Relaxed structures from a DFT study of interstitial H near the interface of HfO2 on Si(001)

They can include metastable forms and reference structures, such as a clean host or a free molecule. Learned potentials proposed many of the starting structures, and made any amorphous part.

A periodic cell (H5Hf39O90Si104, charge -1), relaxed in r2SCAN:
238
Lattice="10.8885 0 0 0 10.8885 0 -0.3885 -0.5417 31.6355" pbc="T T T"
O 1.331 9.334 0.153
O 1.193 4.134 0.264
Si 7.638 8.369 0.375
Si 0.163 10.466 0.396
Si 5.362 10.701 0.424
Si 2.408 3.06 0.534
Si 10.871 5.175 0.648
Si 7.448 3.165 0.728
Si 5.83 4.961 0.717
Si 2.395 8.206 0.682
Si 1.239 1.299 1.674
Si 9.328 9.462 1.686
Si 6.542 1.321 1.836
Si 9.307 4.009 1.92
Si 3.976 4.092 1.92
Si 6.698 6.781 1.89
Si 3.932 9.487 1.874
Si 1.145 6.731 1.964
Si 8.017 -0.037 3.108
Si 10.729 2.587 3.144
Si 2.554 0.001 3.173
Si 5.285 8.109 3.226
Si 10.63 8.135 3.195
Si 5.221 2.643 3.273
Si 2.589 5.426 3.27
Si 8.053 5.455 3.29
Si 9.359 1.284 4.541
Si 1.194 3.999 4.532
Si 1.159 9.505 4.516
Si 6.67 9.498 4.529
Si 3.881 1.303 4.622
Si 6.63 4.044 4.569
Si 3.915 6.788 4.623
Si 9.386 6.787 4.65
Si 5.295 -0.054 5.918
Si 10.703 -0.057 5.925
Si 8.006 2.67 5.905
Si 10.758 5.383 5.93
Si 7.991 8.147 5.947
Si 2.52 8.152 5.921
Si 2.533 2.679 5.953
Si 5.272 5.394 5.951
Si 1.172 1.312 7.286
Si 6.645 1.312 7.295
Si 3.905 4.038 7.321
Si 9.366 4.033 7.269
Si 1.204 6.756 7.31
Si 6.637 6.768 7.289
Si 3.913 9.49 7.269
Si 9.355 9.484 7.32
Si 2.554 -0.04 8.626
Si 10.717 2.682 8.637
Si 8.007 5.399 8.625
Si 5.255 8.117 8.627
Si 7.999 -0.043 8.682
Si 5.282 2.671 8.667
Si 2.561 5.409 8.693
Si 10.712 8.109 8.672
Si 3.89 1.303 10.018
Si 9.376 1.342 10.016
Si 1.175 4.026 10.029
Si 6.655 4.06 10.004
Si 9.352 6.73 10.032
Si 3.942 6.776 10.038
Si 1.215 9.485 10
Si 6.603 9.458 10.008
Si -0.126 -0.021 11.346
Si 5.227 -0.086 11.37
Si 2.527 2.659 11.394
Si 8.021 2.722 11.361
Si 5.297 5.389 11.39
Si 10.719 5.383 11.416
Si 2.565 8.135 11.377
Si 7.94 8.063 11.369
Si 6.611 1.344 12.592
Si 9.363 9.466 12.586
Si 3.889 4.052 12.702
Si 1.238 6.753 12.734
Si 1.206 1.301 12.811
Si 9.365 4.035 12.813
Si 6.62 6.705 12.824
Si 3.876 9.476 12.808
H 6.46 3.87 12.988
Si 7.998 -0.001 13.809
Si 5.511 2.915 13.947
Si 10.705 8.145 13.961
Si 2.629 5.402 14.109
Si 5.225 8.075 14.148
Si 2.593 0.003 14.23
Si -0.112 2.712 14.178
Si 8.002 5.353 14.23
Si 6.679 9.583 15.172
Si 9.236 1.305 15.29
Si 9.48 6.763 15.407
Si 1.145 9.428 15.418
Si 4.065 1.386 15.508
Si 1.319 4.075 15.548
Si 3.932 6.705 15.641
Si 6.643 4.045 15.705
Si 8.127 8.336 16.435
Si 10.34 10.599 16.546
Si 5.542 0.002 16.749
Si 0.347 5.872 16.717
Si 1.995 7.621 16.652
Si 7.703 2.268 16.818
Si 2.953 2.94 16.896
Si 5.154 5.202 17.14
O 9.194 9.485 17.207
O 6.665 1.077 17.366
O 7.009 7.64 17.355
O 4.04 4.021 17.629
O 10.595 0.438 18.013
H 8.459 2.756 17.998
O 5.014 9.889 17.979
H 2.177 8.053 18.057
O -0.015 5.442 18.239
O 2.388 2.334 18.324
O 5.721 5.788 18.571
Hf 5.976 8.017 19.028
Hf 9.227 10.243 19.293
Hf 0.99 1.407 19.446
O 7.713 9.003 19.418
O 1.67 10.305 19.541
O 3.904 7.904 19.588
Hf 3.675 10.01 19.691
O 10.575 2.854 19.787
O 8.084 0.906 19.892
O 4.319 1.074 19.945
O 8.571 6.169 19.854
O 5.962 3.029 20.028
Hf 10.109 4.875 19.964
Hf 3.922 3.182 20.153
O 10.113 8.759 20.296
Hf 6.819 4.979 20.437
O 2.472 4.572 20.479
O 8.493 3.789 20.641
O 5.479 9.748 20.633
O 10.484 0.391 20.78
Hf 6.24 0.919 20.767
O 6.513 7.158 20.761
O 2.071 1.977 21.068
O 4.806 5.079 21.051
Hf 3.332 6.63 21.13
Hf 8.383 7.867 21.171
Hf 9.206 2.026 21.37
O 0.342 5.287 21.545
Hf 0.855 9.595 21.469
O 1.512 7.658 21.578
O 2.943 10.086 21.633
O 7.616 9.91 21.897
O 7.308 1.962 22.179
O 4.029 2.902 22.219
Hf 1.665 3.816 22.273
O 4.408 7.681 22.335
O 9.133 6.359 22.42
O 6.893 4.956 22.491
O 5.246 0.497 22.647
O -0.227 2.836 22.56
Hf 3.203 0.892 22.723
Hf 5.696 9.122 22.741
O 10.171 8.745 22.844
O 3.028 5.447 22.931
Hf 0.157 6.776 22.995
Hf 5.007 4.536 23.206
O 1.058 -0.246 23.269
O 7.412 7.975 23.256
O 9.213 0.785 23.405
O 2.039 2.266 23.68
Hf 8.617 9.768 23.716
Hf 7.829 6.02 24.013
Hf 0.207 1.491 24.083
Hf 6.785 1.501 24.085
O 0.86 5.054 24.062
O 1.635 7.742 24.345
O 5.977 3.255 24.392
O 6.666 10.369 24.436
O 3.304 -0.235 24.484
O 5.72 6.001 24.512
O 9.934 6.668 24.841
O 4.965 8.599 24.753
Hf 2.615 6.004 24.945
O 3.659 4.25 25.089
O 8.544 4.429 25.214
Hf 1.661 9.595 25.252
O 0.248 2.872 25.539
O 5.132 1.35 25.598
O 8.857 9.626 25.708
O 0.729 0.415 25.797
O 7.991 1.524 25.769
Hf 10.515 4.816 25.765
O 7.65 7.049 25.846
Hf 4.788 10.286 25.885
Hf 5.673 7.265 26.092
Hf 4.382 3.006 26.402
O 1.411 5.669 26.548
O 3.66 6.84 26.49
Hf 9.409 7.782 26.569
O 0.347 8.724 26.725
Hf 7.8 3.295 26.847
O 3.056 9.501 26.779
O 5.941 4.193 26.894
O 6.23 9.208 27.051
Hf 8.008 -0.127 27.312
O 2.509 2.702 27.343
Hf 0.48 1.836 27.357
O 9.777 3.391 27.358
O 9.895 6.003 27.513
O 4.5 0.331 27.941
O 9.821 0.505 27.864
O 7.102 1.709 28.027
Hf 2.338 6.675 28.118
O 6.116 6.738 28.111
O 8.899 8.906 28.217
O 1.438 0.229 28.55
O 7.829 4.333 28.742
O 3.678 5.293 28.68
Hf -0.067 9.729 28.684
O 4.735 2.957 28.766
Hf 3.126 9.938 28.798
Hf 5.86 4.895 28.88
Hf 10.094 4.634 29.02
O 1.643 8.469 28.994
O 0.533 2.982 29.092
O 6.938 -0.439 29.193
Hf 2.509 3.624 29.157
O 1.204 5.374 29.184
O 4.379 8.446 29.239
Hf 6.363 8.483 29.177
Hf 5.638 1.172 29.282
O 7.488 7.349 30.481
O 10.216 10.236 30.515
O 4.432 -0.033 30.647
O 2.781 2.422 30.734
O 5.365 4.86 30.797
H 7.266 2.287 30.881
O 9.774 5.114 30.916
H 2.658 6.988 31.16
O 6.088 9.008 31.57

A periodic cell (H5Hf39O90Si104, charge -1), relaxed in r2SCAN:
238
Lattice="10.8885 0 0 0 10.8885 0 -0.3885 -0.5417 31.6355" pbc="T T T"
O 1.341 9.351 0.148
O 1.203 4.15 0.261
Si 7.646 8.38 0.375
Si 0.169 10.479 0.393
Si 5.368 10.709 0.424
Si 2.414 3.072 0.535
Si 10.878 5.188 0.645
Si 7.455 3.177 0.726
Si 5.838 4.972 0.714
Si 2.402 8.22 0.681
Si 1.244 1.313 1.671
Si 9.335 9.477 1.686
Si 6.546 1.335 1.836
Si 9.314 4.024 1.919
Si 3.985 4.106 1.918
Si 6.704 6.793 1.888
Si 3.937 9.499 1.875
Si 1.149 6.747 1.962
Si 8.026 -0.02 3.106
Si 10.737 2.603 3.142
Si 2.561 0.016 3.172
Si 5.293 8.123 3.224
Si 10.638 8.154 3.197
Si 5.229 2.66 3.276
Si 2.598 5.444 3.266
Si 8.061 5.47 3.289
Si 9.367 1.303 4.541
Si 1.205 4.016 4.527
Si 1.167 9.524 4.52
Si 6.678 9.515 4.523
Si 3.885 1.319 4.623
Si 6.64 4.062 4.572
Si 3.922 6.806 4.622
Si 9.393 6.804 4.649
Si 5.305 -0.038 5.912
Si 10.713 -0.035 5.929
Si 8.02 2.69 5.909
Si 5.278 5.413 5.949
Si 10.772 5.403 5.922
Si 2.532 8.174 5.922
Si 7.998 8.168 5.944
Si 2.537 2.695 5.955
Si 1.175 1.334 7.299
Si 6.652 1.331 7.289
Si 3.913 4.055 7.317
Si 9.393 4.052 7.268
Si 1.214 6.775 7.306
Si 6.641 6.793 7.286
Si 3.921 9.516 7.273
Si 9.363 9.504 7.318
Si 2.573 -0.006 8.636
Si 8.03 5.427 8.604
Si 5.264 8.144 8.633
Si 8.002 -0.023 8.679
Si 5.283 2.679 8.662
Si 10.738 2.714 8.665
Si 2.559 5.416 8.689
Si 10.725 8.132 8.666
Si 3.881 1.354 10.043
Si 9.379 1.357 10.019
Si 6.675 4.079 9.961
Si 3.941 6.786 10.019
Si 9.361 6.757 10.019
Si 1.227 9.51 9.993
Si 6.612 9.488 10.017
Si 1.223 4.031 10.07
Si -0.098 0.017 11.349
Si 5.342 5.431 11.328
Si 5.226 -0.044 11.367
Si 8.02 2.744 11.354
Si 10.723 5.402 11.391
Si 2.566 8.146 11.371
Si 7.956 8.09 11.366
Si 2.66 2.781 11.489
Si 6.591 1.391 12.625
Si 9.374 9.507 12.573
Si 1.21 6.777 12.72
Si 1.244 1.364 12.782
Si 9.38 4.054 12.797
Si 6.63 6.72 12.806
Si 3.888 9.486 12.793
Si 4.143 4.222 12.938
Si 8 0.025 13.803
Si 10.676 8.155 13.947
H 5.088 5.156 13.985
Si 2.58 5.461 14.122
Si 5.213 8.068 14.136
Si 2.539 -0.034 14.191
Si 5.317 2.61 14.172
Si -0.115 2.716 14.171
Si 7.998 5.35 14.202
Si 6.684 9.578 15.142
Si 9.241 1.31 15.297
Si 9.483 6.748 15.395
Si 1.116 9.41 15.421
Si 1.3 4.088 15.54
Si 3.969 1.262 15.588
Si 6.606 3.993 15.608
Si 3.913 6.717 15.641
Si 8.125 8.325 16.413
Si 10.328 10.592 16.542
Si 0.347 5.874 16.731
Si 1.989 7.634 16.68
Si 5.572 -0.038 16.761
Si 7.698 2.275 16.802
Si 2.923 2.952 16.893
Si 5.15 5.187 17.092
O 9.179 9.476 17.198
O 7.003 7.632 17.329
O 6.656 1.077 17.355
O 4.043 4 17.601
O 10.592 0.414 18.016
H 8.427 2.769 17.997
O 5.03 9.859 17.983
H 2.105 8.103 18.082
O -0.031 5.44 18.247
O 2.361 2.328 18.308
O 5.741 5.746 18.529
Hf 5.973 7.986 19.005
Hf 9.219 10.223 19.291
Hf 0.983 1.39 19.447
O 7.704 8.98 19.408
O 1.67 10.293 19.548
O 3.906 7.879 19.578
Hf 3.675 9.986 19.698
O 10.57 2.838 19.788
O 8.078 0.887 19.888
O 4.315 1.055 19.928
O 8.564 6.15 19.852
O 5.957 3.005 20.028
Hf 10.104 4.858 19.968
Hf 3.919 3.164 20.16
O 10.102 8.743 20.302
Hf 6.814 4.957 20.422
O 2.467 4.556 20.475
O 8.487 3.771 20.641
O 5.474 9.732 20.637
O 6.503 7.13 20.74
O 10.478 0.374 20.778
Hf 6.235 0.902 20.764
O 4.802 5.06 21.037
O 2.071 1.962 21.065
Hf 3.331 6.615 21.125
Hf 8.367 7.846 21.162
Hf 9.202 2.009 21.369
O 0.341 5.276 21.545
Hf 0.851 9.582 21.47
O 1.512 7.646 21.574
O 2.946 10.066 21.636
O 7.613 9.897 21.891
O 7.305 1.944 22.177
O 4.028 2.888 22.218
Hf 1.661 3.804 22.271
O 4.41 7.663 22.329
O 9.133 6.351 22.416
O 6.89 4.949 22.481
O 5.24 0.485 22.645
O -0.231 2.824 22.557
Hf 3.196 0.876 22.726
Hf 5.689 9.113 22.741
O 3.029 5.433 22.927
O 10.18 8.739 22.854
Hf 0.157 6.768 22.994
Hf 5.008 4.526 23.201
O 7.405 7.961 23.244
O 1.065 -0.247 23.262
O 9.212 0.771 23.4
O 2.036 2.258 23.679
Hf 8.614 9.755 23.71
Hf 7.827 6.008 24.007
Hf 0.204 1.481 24.082
Hf 6.783 1.489 24.084
O 0.861 5.045 24.059
O 1.638 7.733 24.341
O 5.977 3.246 24.386
O 6.664 10.358 24.432
O 3.303 -0.244 24.486
O 5.719 5.99 24.509
O 9.934 6.659 24.837
O 4.96 8.589 24.752
Hf 2.617 5.994 24.941
O 3.659 4.24 25.086
O 8.544 4.42 25.209
Hf 1.661 9.585 25.254
O 0.248 2.863 25.537
O 5.133 1.341 25.596
O 8.856 9.618 25.703
O 0.728 0.405 25.794
O 7.992 1.516 25.764
Hf 10.515 4.809 25.763
O 7.65 7.042 25.837
Hf 4.787 10.277 25.886
Hf 5.673 7.256 26.089
Hf 4.382 2.998 26.401
O 1.411 5.662 26.544
O 3.661 6.831 26.486
Hf 9.409 7.775 26.564
O 0.347 8.714 26.723
Hf 7.801 3.289 26.844
O 3.056 9.492 26.78
O 5.942 4.187 26.889
O 6.231 9.201 27.047
Hf 8.01 -0.133 27.306
O 2.51 2.696 27.341
Hf 0.481 1.829 27.355
O 9.777 3.385 27.355
O 9.894 5.996 27.509
O 4.499 0.326 27.939
O 9.821 0.499 27.86
O 7.102 1.704 28.021
Hf 2.337 6.67 28.113
O 6.118 6.734 28.108
O 8.9 8.9 28.213
O 1.438 0.223 28.547
O 7.829 4.329 28.738
O 3.678 5.289 28.677
Hf -0.067 9.723 28.683
O 4.737 2.953 28.763
Hf 3.127 9.932 28.801
Hf 5.859 4.89 28.876
Hf 10.093 4.629 29.018
O 1.643 8.463 28.991
O 0.532 2.977 29.09
O 6.939 -0.442 29.187
Hf 2.507 3.622 29.155
O 1.203 5.37 29.179
O 4.382 8.444 29.239
Hf 6.366 8.48 29.175
Hf 5.639 1.168 29.279
O 7.495 7.358 30.482
O 10.217 10.24 30.511
O 4.434 -0.032 30.645
O 2.785 2.426 30.734
O 5.372 4.867 30.792
H 7.272 2.296 30.879
O 9.778 5.12 30.911
H 2.665 7 31.159
O 6.094 9.017 31.57

A periodic cell (H5Hf39O90Si104, charge -1), relaxed in r2SCAN:
238
Lattice="10.8885 0 0 0 10.8885 0 -0.3885 -0.5417 31.6355" pbc="T T T"
O 1.328 9.303 0.147
O 1.197 4.108 0.257
Si 7.64 8.344 0.36
Si 0.167 10.441 0.393
Si 5.365 10.682 0.415
Si 2.413 3.033 0.518
Si 10.877 5.149 0.645
Si 7.452 3.139 0.719
Si 5.833 4.934 0.712
Si 2.399 8.179 0.67
Si 1.248 1.271 1.664
Si 9.332 9.43 1.675
Si 6.549 1.294 1.828
Si 9.313 3.979 1.912
Si 3.981 4.056 1.91
Si 6.706 6.752 1.88
Si 3.937 9.458 1.861
Si 1.154 6.702 1.956
Si 10.736 2.554 3.132
Si 8.022 10.818 3.094
Si 2.56 -0.032 3.162
Si 5.29 8.078 3.212
Si 10.636 8.104 3.184
Si 5.224 2.608 3.265
Si 2.596 5.391 3.258
Si 8.06 5.424 3.282
Si 9.366 1.247 4.523
Si 1.202 3.964 4.519
Si 1.166 9.471 4.505
Si 6.677 9.463 4.514
Si 3.887 1.264 4.614
Si 6.633 4.009 4.554
Si 3.924 6.751 4.607
Si 9.396 6.753 4.642
Si 5.302 -0.097 5.905
Si 10.708 -0.092 5.911
Si 2.538 2.642 5.941
Si 8.008 2.627 5.882
Si 10.768 5.345 5.918
Si 5.278 5.358 5.937
Si 2.528 8.111 5.903
Si 7.998 8.114 5.934
Si 9.369 3.987 7.239
Si 1.174 1.274 7.273
Si 6.653 1.269 7.279
Si 3.913 3.999 7.307
Si 1.218 6.717 7.297
Si 6.647 6.731 7.274
Si 3.925 9.437 7.255
Si 9.363 9.449 7.309
Si 2.564 -0.087 8.595
Si 5.292 2.627 8.649
Si 10.712 2.646 8.619
Si 8.021 5.355 8.597
Si 5.266 8.064 8.625
Si 7.999 -0.087 8.676
Si 2.568 5.365 8.687
Si 10.723 8.069 8.653
Si 3.892 1.259 9.98
Si 9.375 1.304 10.003
Si 1.168 3.983 10.01
Si 6.667 4.023 9.976
Si 3.967 6.708 10.041
Si 9.366 6.679 10.002
Si 1.231 9.442 9.973
Si 6.61 9.408 10.009
Si -0.119 -0.065 11.314
Si 5.24 -0.097 11.347
Si 2.541 2.623 11.342
Si 8.036 2.699 11.347
Si 7.947 7.98 11.344
Si 5.291 5.294 11.398
Si 10.731 5.352 11.405
Si 2.589 8.093 11.352
Si 9.386 9.386 12.528
Si 6.616 1.334 12.589
Si 3.976 3.845 12.718
Si 1.293 6.693 12.716
Si 1.208 1.28 12.758
Si 9.377 4.013 12.825
Si 6.634 6.625 12.825
Si 3.903 9.437 12.778
Si 8.047 -0.059 13.746
Si -0.128 8.12 13.918
Si 2.708 5.31 14.047
Si 5.251 8.028 14.12
Si 2.554 -0.058 14.168
Si -0.089 2.675 14.164
Si 5.438 2.507 14.278
Si 8.057 5.353 14.282
H 5.508 3.901 14.914
Si 6.695 9.555 15.133
Si 9.234 1.278 15.237
Si 9.538 6.8 15.385
Si 1.145 9.405 15.412
Si 1.348 4.067 15.521
Si 3.93 1.243 15.59
Si 3.974 6.644 15.597
Si 7.191 2.087 16.06
Si 7.256 4.403 16.354
Si 8.135 8.332 16.441
Si 10.334 -0.28 16.538
Si 2.053 7.591 16.612
Si 5.519 -0.084 16.745
Si 0.386 5.872 16.697
Si 2.977 2.978 16.9
Si 5.224 5.256 17.185
O 9.189 9.498 17.203
O 6.608 1.062 17.293
H 8.27 4.875 17.362
O 7.027 7.645 17.38
O 4.133 4.01 17.577
O 10.604 0.457 17.995
H 2.256 8.034 18.011
O 5.01 9.834 17.988
O 0.025 5.48 18.229
O 2.405 2.396 18.334
O 5.629 5.877 18.664
Hf 5.972 8.038 19.055
Hf 9.217 10.283 19.279
Hf 0.991 1.443 19.435
O 7.713 9.035 19.425
O 1.67 10.341 19.533
O 3.888 7.941 19.621
Hf 3.668 10.031 19.708
O 10.57 2.888 19.762
O 8.075 0.947 19.875
O 4.33 1.099 19.927
Hf 10.103 4.913 19.935
O 8.57 6.219 19.867
O 5.96 3.075 20.047
Hf 3.929 3.206 20.169
O 10.118 8.803 20.281
O 2.482 4.603 20.48
Hf 6.817 5.022 20.471
O 8.491 3.825 20.624
O 5.479 9.777 20.641
O 10.48 0.431 20.766
Hf 6.241 0.946 20.767
O 6.518 7.21 20.812
O 2.07 2.004 21.061
O 4.808 5.109 21.097
Hf 3.326 6.654 21.142
Hf 8.4 7.913 21.183
Hf 9.2 2.066 21.352
O 0.33 5.31 21.528
Hf 0.843 9.623 21.463
O 1.501 7.686 21.581
O 2.932 10.117 21.636
O 7.62 9.938 21.9
O 7.309 1.99 22.176
O 4.028 2.917 22.227
Hf 1.653 3.84 22.265
O 9.127 6.382 22.427
O 4.389 7.71 22.354
O 6.9 4.965 22.512
O 5.245 0.521 22.65
O -0.234 2.859 22.55
Hf 3.201 0.915 22.733
Hf 5.702 9.133 22.74
O 10.154 8.764 22.825
O 3.012 5.465 22.939
Hf 0.149 6.795 22.992
Hf 5 4.557 23.222
O 1.043 -0.227 23.27
O 7.419 8.006 23.278
O 9.202 0.814 23.412
O 2.028 2.291 23.674
Hf 8.614 9.795 23.726
Hf 7.829 6.045 24.022
Hf 0.197 1.513 24.078
Hf 6.786 1.521 24.082
O 0.846 5.073 24.057
O 1.623 7.762 24.347
O 5.972 3.271 24.403
O 6.664 10.392 24.439
O 3.295 -0.211 24.487
O 5.717 6.025 24.514
O 9.928 6.691 24.844
O 4.963 8.622 24.756
Hf 2.604 6.025 24.947
O 3.656 4.273 25.091
O 8.54 4.448 25.218
Hf 1.654 9.615 25.254
O 0.242 2.89 25.537
O 5.128 1.366 25.6
O 8.852 9.642 25.715
O 0.717 0.433 25.792
O 7.986 1.539 25.774
Hf 10.51 4.834 25.766
O 7.644 7.062 25.86
Hf 4.783 10.305 25.886
Hf 5.666 7.285 26.095
Hf 4.382 3.024 26.402
O 3.653 6.858 26.49
O 1.406 5.684 26.55
Hf 9.403 7.796 26.574
O 0.34 8.743 26.727
Hf 7.797 3.308 26.848
O 3.051 9.518 26.778
O 5.941 4.21 26.896
O 6.225 9.224 27.055
Hf 8.004 -0.112 27.318
O 2.505 2.717 27.337
Hf 0.476 1.85 27.354
O 9.774 3.405 27.359
O 9.893 6.018 27.517
O 4.496 0.342 27.944
O 9.817 0.521 27.869
O 7.097 1.722 28.033
Hf 2.338 6.686 28.123
O 6.107 6.75 28.11
O 8.893 8.921 28.222
O 1.435 0.242 28.546
O 7.828 4.345 28.744
O 3.678 5.303 28.679
Hf -0.068 9.742 28.679
O 4.731 2.968 28.756
Hf 3.123 9.949 28.798
Hf 5.86 4.907 28.88
Hf 10.093 4.644 29.02
O 1.64 8.481 28.993
O 0.533 2.993 29.09
O 6.932 -0.428 29.198
Hf 2.509 3.632 29.153
O 1.203 5.384 29.186
O 4.371 8.45 29.232
Hf 6.357 8.493 29.177
Hf 5.633 1.184 29.285
O 7.482 7.33 30.464
O 10.22 10.229 30.517
O 4.431 -0.041 30.647
O 2.784 2.407 30.716
O 5.358 4.842 30.795
H 7.27 2.263 30.872
O 9.774 5.102 30.921
H 2.659 6.963 31.145
O 6.09 8.989 31.557

A periodic cell (H5Hf39O90Si104, net moment 1 μB), relaxed in r2SCAN:
238
Lattice="10.8885 0 0 0 10.8885 0 -0.3885 -0.5417 31.6355" pbc="T T T"
O 1.333 9.355 0.149
O 1.192 4.151 0.267
Si 7.642 8.39 0.373
Si 0.164 10.486 0.385
Si 5.365 10.719 0.418
Si 2.41 3.08 0.527
Si 10.871 5.196 0.638
Si 7.45 3.186 0.722
Si 5.833 4.98 0.708
Si 2.397 8.225 0.674
Si 1.238 1.32 1.663
Si 9.329 9.486 1.68
Si 6.538 1.346 1.831
Si 9.305 4.034 1.913
Si 3.978 4.114 1.912
Si 6.698 6.801 1.883
Si 3.931 9.508 1.866
Si 1.142 6.754 1.955
Si 8.016 -0.012 3.096
Si 10.728 2.609 3.13
Si 2.552 0.022 3.162
Si 5.283 8.131 3.215
Si 10.629 8.16 3.187
Si 5.218 2.668 3.27
Si 2.588 5.45 3.256
Si 8.052 5.478 3.283
Si 9.355 1.311 4.527
Si 1.192 4.024 4.514
Si 1.156 9.531 4.507
Si 6.667 9.524 4.513
Si 3.874 1.325 4.613
Si 6.627 4.072 4.563
Si 3.911 6.812 4.609
Si 9.383 6.813 4.641
Si 5.29 -0.033 5.904
Si 10.697 -0.029 5.913
Si 2.523 2.704 5.94
Si 8.004 2.695 5.894
Si 5.267 5.425 5.941
Si 10.759 5.407 5.913
Si 2.517 8.175 5.906
Si 7.986 8.178 5.933
Si 1.156 1.343 7.277
Si 6.64 1.336 7.276
Si 3.9 4.06 7.301
Si 9.367 4.062 7.251
Si 1.202 6.781 7.294
Si 6.629 6.808 7.277
Si 3.906 9.511 7.256
Si 9.35 9.511 7.306
Si 2.543 -0.014 8.601
Si 5.275 2.691 8.648
Si 10.699 2.712 8.639
Si 8.011 5.439 8.595
Si 5.25 8.154 8.633
Si 7.987 -0.018 8.671
Si 2.555 5.425 8.675
Si 10.709 8.136 8.654
Si 3.884 1.319 9.99
Si 9.354 1.359 10.013
Si 1.171 4.053 10.021
Si 6.667 4.087 9.956
Si 3.931 6.79 10.019
Si 9.347 6.762 10.01
Si 1.21 9.514 9.974
Si 6.597 9.504 10.019
Si -0.134 0.002 11.335
Si 5.317 5.412 11.346
Si 2.559 8.165 11.348
Si 5.221 -0.015 11.392
Si 2.534 2.669 11.371
Si 7.996 2.754 11.357
Si 10.71 5.417 11.394
Si 7.939 8.096 11.358
Si 9.326 9.526 12.58
Si 6.526 1.479 12.652
Si 3.91 4.071 12.654
Si 1.214 6.805 12.697
Si 1.199 1.323 12.794
Si 9.371 4.056 12.79
Si 6.626 6.724 12.803
Si 3.887 9.475 12.784
Si 7.95 0.083 13.81
Si 10.665 8.169 13.951
Si 2.62 5.442 14.054
Si 5.222 8.07 14.146
Si 2.542 -0.055 14.188
Si -0.115 2.726 14.172
Si 8.007 5.366 14.204
Si 5.073 2.866 14.357
Si 6.714 9.562 15.142
H 3.995 3.773 15.211
Si 9.261 1.301 15.297
Si 9.495 6.748 15.4
Si 1.131 9.393 15.427
Si 1.363 4.08 15.492
Si 3.955 1.193 15.624
Si 3.936 6.674 15.627
Si 6.67 4.029 15.667
Si 8.146 8.322 16.434
Si 2.01 7.595 16.649
Si 10.348 10.583 16.554
Si 0.367 5.841 16.706
Si 5.594 -0.072 16.756
Si 7.724 2.257 16.803
Si 2.992 2.955 16.886
Si 5.187 5.178 17.146
O 9.198 9.473 17.196
O 6.651 1.084 17.318
O 7 7.641 17.321
O 4.106 3.975 17.674
O 10.601 0.424 18.009
H 8.423 2.776 18.003
O 5.051 9.848 17.979
H 2.192 8.034 18.051
O -0.008 5.398 18.21
O 2.36 2.372 18.297
O 5.755 5.782 18.56
Hf 5.996 7.999 19.034
Hf 9.239 10.237 19.305
Hf 1.012 1.408 19.444
O 7.736 8.981 19.398
O 1.692 10.305 19.525
O 3.925 7.895 19.577
Hf 3.694 10.002 19.705
O 10.58 2.839 19.776
O 8.589 6.156 19.837
O 8.089 0.903 19.878
O 4.337 1.071 19.899
O 5.984 3.023 20.03
Hf 10.122 4.861 19.963
Hf 3.939 3.184 20.15
O 10.135 8.749 20.289
O 2.489 4.572 20.472
Hf 6.843 4.969 20.45
O 5.506 9.746 20.627
O 8.515 3.781 20.652
O 10.498 0.382 20.773
Hf 6.249 0.93 20.761
O 6.536 7.147 20.765
O 4.825 5.073 21.043
O 2.093 1.975 21.057
Hf 3.35 6.626 21.131
Hf 8.407 7.862 21.174
Hf 9.225 2.014 21.375
O 0.359 5.284 21.535
Hf 0.87 9.589 21.466
O 1.532 7.655 21.57
O 2.961 10.083 21.627
O 7.661 9.889 21.874
O 7.325 1.953 22.178
O 4.048 2.895 22.213
Hf 1.683 3.816 22.271
O 4.428 7.683 22.326
O 9.15 6.35 22.41
O -0.207 2.833 22.549
O 6.91 4.943 22.494
O 5.258 0.49 22.634
Hf 3.216 0.886 22.731
Hf 5.724 9.118 22.736
O 10.195 8.739 22.836
O 3.045 5.446 22.925
Hf 0.175 6.772 22.991
Hf 5.021 4.532 23.207
O 1.08 -0.242 23.259
O 7.436 7.971 23.253
O 9.237 0.783 23.393
O 2.056 2.268 23.676
Hf 8.641 9.767 23.711
Hf 7.848 6.017 24.012
Hf 0.225 1.491 24.081
Hf 6.802 1.499 24.087
O 0.877 5.051 24.053
O 1.65 7.741 24.337
O 5.983 3.251 24.397
O 6.694 10.366 24.411
O 3.317 -0.237 24.483
O 5.737 6 24.505
O 4.986 8.602 24.744
O 9.949 6.667 24.832
Hf 2.631 6.005 24.941
O 3.674 4.251 25.079
O 8.561 4.426 25.207
Hf 1.673 9.591 25.253
O 0.266 2.872 25.535
O 5.153 1.34 25.592
O 8.877 9.625 25.702
O 0.743 0.412 25.79
O 8.011 1.523 25.761
Hf 10.532 4.815 25.76
O 7.666 7.046 25.842
Hf 4.798 10.281 25.885
Hf 5.689 7.264 26.085
Hf 4.402 3.005 26.389
O 1.427 5.67 26.541
O 3.676 6.845 26.481
Hf 9.424 7.781 26.565
O 0.364 8.72 26.724
Hf 7.817 3.297 26.844
O 3.069 9.499 26.778
O 5.956 4.196 26.888
O 6.248 9.21 27.042
Hf 8.026 -0.125 27.306
O 2.529 2.703 27.332
Hf 0.498 1.837 27.354
O 9.793 3.392 27.353
O 9.911 6.002 27.505
O 4.512 0.333 27.934
O 9.838 0.506 27.857
O 7.115 1.71 28.016
Hf 2.35 6.681 28.11
O 6.132 6.742 28.103
O 8.914 8.907 28.211
O 1.451 0.232 28.547
O 7.842 4.335 28.737
O 3.693 5.301 28.669
Hf -0.053 9.731 28.68
O 4.75 2.962 28.762
Hf 3.139 9.942 28.798
Hf 5.874 4.899 28.872
Hf 10.111 4.637 29.013
O 1.657 8.473 28.994
O 0.552 2.987 29.085
Hf 2.528 3.631 29.144
O 6.952 -0.435 29.187
O 1.22 5.379 29.178
O 4.396 8.454 29.238
Hf 6.378 8.488 29.165
Hf 5.651 1.175 29.27
O 7.495 7.365 30.484
O 10.217 10.252 30.506
O 4.436 -0.02 30.641
O 2.79 2.441 30.734
O 5.371 4.877 30.789
H 7.275 2.305 30.88
O 9.778 5.13 30.906
H 2.663 7.003 31.158
O 6.094 9.029 31.578
